Relaxed surfaces of HfY3N4 (R-3m)

Miller indices refer to the conventional cell with roughly a = 3.4 Å, c = 33.1 Å. A slab's termination, or an adsorbate's site, needn't be the most stable one. Unless it was free, the lattice is the bulk crystal's, which may come from another functional.

A (01-18) slab (5 Hf, 20 N and 15 Y atoms), relaxed in r2SCAN:
40
Lattice="3.3732 0 0 0 13.5893 0 0 0 25.0807" pbc="T T F"
N 0 0.035 7.71
Y 1.687 1.807 7.724
Y 1.687 11.94 7.738
N 0 3.571 7.771
Y 1.687 5.23 7.821
N 0 10.022 7.816
N 0 7.01 7.964
Hf 1.687 8.546 8.031
Y 0 0.11 10.106
N 1.687 1.839 10.06
N 1.687 8.456 10.102
N 1.687 11.953 10.057
Y 0 3.529 10.156
N 1.687 5.333 10.204
Hf 0 6.847 10.237
Y 0 10.295 10.198
N 0 0.156 12.518
Y 1.687 1.854 12.516
Hf 1.687 5.216 12.54
N 0 6.778 12.473
Y 1.687 12.011 12.54
N 0 3.655 12.608
Y 1.687 8.579 12.565
N 0 10.277 12.563
Hf 0 3.585 14.844
Y 0 0.137 14.883
N 1.687 5.1 14.877
Y 0 6.904 14.924
N 1.687 1.977 14.979
N 1.687 8.593 15.02
Y 0 10.323 14.975
N 1.687 12.069 15.024
Hf 1.687 1.887 17.05
N 0 3.422 17.117
N 0 0.411 17.265
Y 1.687 5.203 17.259
N 0 6.861 17.309
Y 1.687 12.082 17.343
Y 1.687 8.626 17.357
N 0 10.397 17.37

A (0 1 -1 11) slab (5 Hf, 20 N and 15 Y atoms), relaxed in r2SCAN with the first 15 atoms held:
40
Lattice="3.3732 0 0 1.6866 15.4505 0 0 0 25.4642" pbc="T T F"
Y 3.373 7.319 10.859
N 1.687 9.1 11.221
Hf 3.373 10.649 11.36
N 1.687 12.197 11.498
Y 3.373 13.979 11.861
N 3.373 0.195 12.113
Y 1.687 1.911 12.412
N 3.373 3.627 12.712
Y 1.687 5.294 12.964
N 3.373 7.075 13.327
Hf 1.687 8.624 13.465
N 3.373 10.172 13.604
Y 1.687 11.953 13.966
N 3.373 13.62 14.218
Y 1.687 15.336 14.518
Y 1.687 2.862 7.61
N 3.373 4.347 7.9
Y 1.687 6.116 8.223
N 3.373 7.748 8.513
Y 1.687 9.394 8.819
N 3.373 11.109 9.164
Hf 1.687 12.6 9.45
N 3.373 14.096 9.511
Y 3.373 0.446 9.669
N 1.687 2.228 9.835
Y 3.373 3.938 10.287
N 1.687 5.672 10.529
N 1.687 1.593 14.835
Y 3.373 3.24 15.023
N 1.687 5.069 15.366
N 1.687 8.208 15.638
Hf 3.373 6.697 15.651
Y 3.373 9.952 16.038
N 1.687 11.565 16.294
Y 3.373 13.305 16.608
N 1.687 14.988 16.869
Y 1.687 1.259 17.173
N 3.373 2.998 17.354
Hf 1.687 4.687 17.435
N 3.373 5.915 17.554

A (01-15) slab (8 Hf, 32 N and 24 Y atoms), relaxed in r2SCAN:
64
Lattice="6.7464 0 0 1.6866 12.1528 0 0 0 26.0063" pbc="T T F"
Y 5.059 2.665 7.486
N 3.533 1.207 7.985
N 6.587 1.208 7.987
Y 3.373 12.008 8.226
Y 6.747 11.73 8.356
N 1.7 10.03 8.796
N 5.045 10.03 8.798
Hf 6.747 8.612 9.287
Hf 3.373 8.683 9.271
N 1.679 7.142 9.503
N 5.067 7.16 9.532
N 5.059 3.666 9.626
Y 3.35 5.414 9.636
Y 6.767 5.394 9.66
N 1.692 3.81 10.035
Y 3.34 2.024 10.184
Y 6.78 2.02 10.185
N 1.687 0.296 10.533
N 5.06 0.242 10.647
Y 1.7 10.825 11.049
Y 5.047 10.826 11.048
N 3.372 9.011 11.33
N 6.749 8.988 11.318
Hf 1.693 7.44 11.747
Hf 5.051 7.428 11.733
N 3.381 5.941 12.002
N 6.739 5.932 12.005
Y 1.686 4.165 12.296
Y 5.062 4.177 12.304
N 3.387 2.503 12.625
N 6.733 2.502 12.625
Y 1.687 0.809 13.028
Y 5.06 0.81 12.978
N 1.7 11.271 13.382
N 5.046 11.27 13.382
Y 3.371 9.596 13.702
Y 6.747 9.607 13.71
N 1.694 7.84 14.001
N 5.052 7.831 14.004
Hf 3.382 6.344 14.274
Hf 6.74 6.333 14.259
N 1.684 4.784 14.689
N 5.061 4.761 14.676
Y 3.386 2.946 14.958
Y 6.733 2.948 14.958
N 1.686 1.377 15.359
N 5.059 1.324 15.474
Y 5.093 11.748 15.822
Y 1.653 11.752 15.821
N 6.741 9.963 15.972
Y 1.666 8.378 16.346
Y 5.083 8.359 16.37
N 3.374 10.107 16.38
N 3.366 6.613 16.474
N 6.754 6.631 16.504
Hf 5.06 5.09 16.735
Hf 1.686 5.16 16.72
N 3.388 3.743 17.208
N 6.733 3.742 17.211
Y 1.686 2.042 17.651
Y 5.059 1.765 17.78
N 0.16 0.411 18.019
N 3.214 0.412 18.022
Y 3.374 11.108 18.521
